Relaxed surfaces of SiAsZr2Se2 (P21/m)

Miller indices refer to the conventional cell with roughly a = 7.4 Å, b = 3.7 Å, c = 8.4 Å, beta = 90.1°. A slab's termination, or an adsorbate's site, needn't be the most stable one. Unless it was free, the lattice is the bulk crystal's, which may come from another functional.

A (001) slab (4 As, 8 Se, 4 Si and 8 Zr atoms), relaxed in r2SCAN:
24
Lattice="3.6959 0 0 0 7.4731 0 0 0 29.6151" pbc="T T F"
Se 0.924 6.485 7.419
Se 0.924 2.808 7.459
Zr 2.772 0.879 8.523
Zr 2.772 4.671 8.595
Si 0.924 0.849 10.617
As 2.772 2.671 10.615
Si 2.772 6.629 10.648
As 0.924 4.811 10.661
Zr 0.924 2.809 12.714
Zr 0.924 6.595 12.778
Se 2.772 4.678 13.738
Se 2.772 0.983 13.78
Se 0.924 6.553 15.835
Se 0.924 2.858 15.877
Zr 2.772 0.94 16.837
Zr 2.772 4.727 16.901
Si 0.924 0.907 18.967
As 2.772 2.725 18.954
As 0.924 4.865 19
Si 2.772 6.687 18.998
Zr 0.924 2.865 21.02
Zr 0.924 6.657 21.092
Se 2.772 1.05 22.196
Se 2.772 4.728 22.156

A (001) slab (4 As, 8 Se, 4 Si and 8 Zr atoms), relaxed in RPBE:
24
Lattice="3.714 0 0 0 7.5136 0 0 0 29.8867" pbc="T T F"
Se 0.929 6.525 7.425
Se 0.929 2.822 7.464
Zr 2.786 0.884 8.557
Zr 2.786 4.7 8.621
Si 0.929 0.852 10.672
As 2.786 2.691 10.667
As 0.929 4.828 10.713
Si 2.786 6.664 10.702
Zr 0.929 2.819 12.79
Zr 0.929 6.63 12.852
Se 2.786 4.699 13.839
Se 2.786 0.986 13.89
Se 0.929 2.872 16.047
Se 0.929 6.586 15.997
Zr 2.786 0.941 17.035
Zr 2.786 4.753 17.097
Si 0.929 0.907 19.185
As 2.786 2.743 19.174
As 0.929 4.881 19.219
Si 2.786 6.72 19.214
Zr 0.929 2.871 21.265
Zr 0.929 6.688 21.329
Se 2.786 4.749 22.423
Se 2.786 1.047 22.462

A (001) slab with CO added as an adsorbate (8 As, 1 C, 1 O, 16 Se, 8 Si and 16 Zr atoms), relaxed in RPBE with the first 24 atoms held:
50
Lattice="7.428 0 0 0 7.5136 0 0 0 29.8867" pbc="T T F"
Se 0.929 2.822 6.214
Se 4.643 2.822 6.214
Se 0.929 6.525 6.175
Se 4.643 6.525 6.175
Zr 2.786 0.884 7.307
Zr 6.5 0.884 7.307
Zr 2.786 4.7 7.371
Zr 6.5 4.7 7.371
Si 0.929 0.852 9.422
Si 4.643 0.852 9.422
As 2.786 2.691 9.417
As 6.5 2.691 9.417
As 0.929 4.828 9.463
As 4.643 4.828 9.463
Si 2.786 6.664 9.452
Si 6.5 6.664 9.452
Zr 0.929 2.819 11.54
Zr 4.643 2.819 11.54
Zr 0.929 6.63 11.602
Zr 4.643 6.63 11.602
Se 2.786 0.986 12.64
Se 6.5 0.986 12.64
Se 2.786 4.699 12.589
Se 6.5 4.699 12.589
Se 0.929 6.582 14.808
Se 4.643 6.582 14.806
Se 0.929 2.876 14.855
Se 4.643 2.875 14.867
Zr 2.783 0.936 15.851
Zr 6.503 0.936 15.851
Zr 2.782 4.758 15.924
Zr 6.503 4.758 15.924
Si 0.929 0.906 18.003
Si 4.643 0.905 17.986
As 2.774 2.744 17.971
As 6.511 2.744 17.971
As 4.643 4.892 18.029
Si 2.78 6.724 18.04
Si 6.506 6.724 18.04
As 0.929 4.897 18.055
Zr 4.643 2.879 20.043
Zr 0.929 2.88 20.072
Zr 4.643 6.699 20.14
Zr 0.929 6.701 20.224
Se 2.822 4.718 21.233
Se 6.463 4.717 21.233
Se 2.824 1.1 21.272
Se 6.462 1.1 21.272
C 0.928 6.662 22.652
O 0.928 6.64 23.795

A (001) slab with CO added as an adsorbate (8 As, 1 C, 1 O, 16 Se, 8 Si and 16 Zr atoms), relaxed in RPBE with the first 24 atoms held:
50
Lattice="7.428 0 0 0 7.5136 0 0 0 29.8867" pbc="T T F"
Se 0.929 2.822 6.214
Se 4.643 2.822 6.214
Se 0.929 6.525 6.175
Se 4.643 6.525 6.175
Zr 2.786 0.884 7.307
Zr 6.5 0.884 7.307
Zr 2.786 4.7 7.371
Zr 6.5 4.7 7.371
Si 0.929 0.852 9.422
Si 4.643 0.852 9.422
As 2.786 2.691 9.417
As 6.5 2.691 9.417
As 0.929 4.828 9.463
As 4.643 4.828 9.463
Si 2.786 6.664 9.452
Si 6.5 6.664 9.452
Zr 0.929 2.819 11.54
Zr 4.643 2.819 11.54
Zr 0.929 6.63 11.602
Zr 4.643 6.63 11.602
Se 2.786 0.986 12.64
Se 6.5 0.986 12.64
Se 2.786 4.699 12.589
Se 6.5 4.699 12.589
Se 0.929 6.583 14.823
Se 4.643 6.583 14.823
Se 0.929 2.875 14.873
Se 4.643 2.875 14.873
Zr 2.786 0.944 15.869
Zr 6.5 0.944 15.869
Zr 2.786 4.754 15.939
Zr 6.5 4.754 15.939
Si 0.929 0.906 18.012
Si 4.643 0.906 18.011
As 2.786 2.744 18.003
As 6.5 2.744 18.003
Si 2.786 6.721 18.043
Si 6.5 6.721 18.043
As 0.929 4.88 18.054
As 4.643 4.879 18.053
Zr 0.929 2.869 20.094
Zr 4.644 2.869 20.093
Zr 0.929 6.688 20.157
Zr 4.644 6.688 20.156
Se 2.787 1.049 21.293
Se 6.5 1.049 21.293
Se 2.787 4.747 21.255
Se 6.5 4.747 21.255
C 2.145 6.699 25.399
O 3.099 6.656 26.022
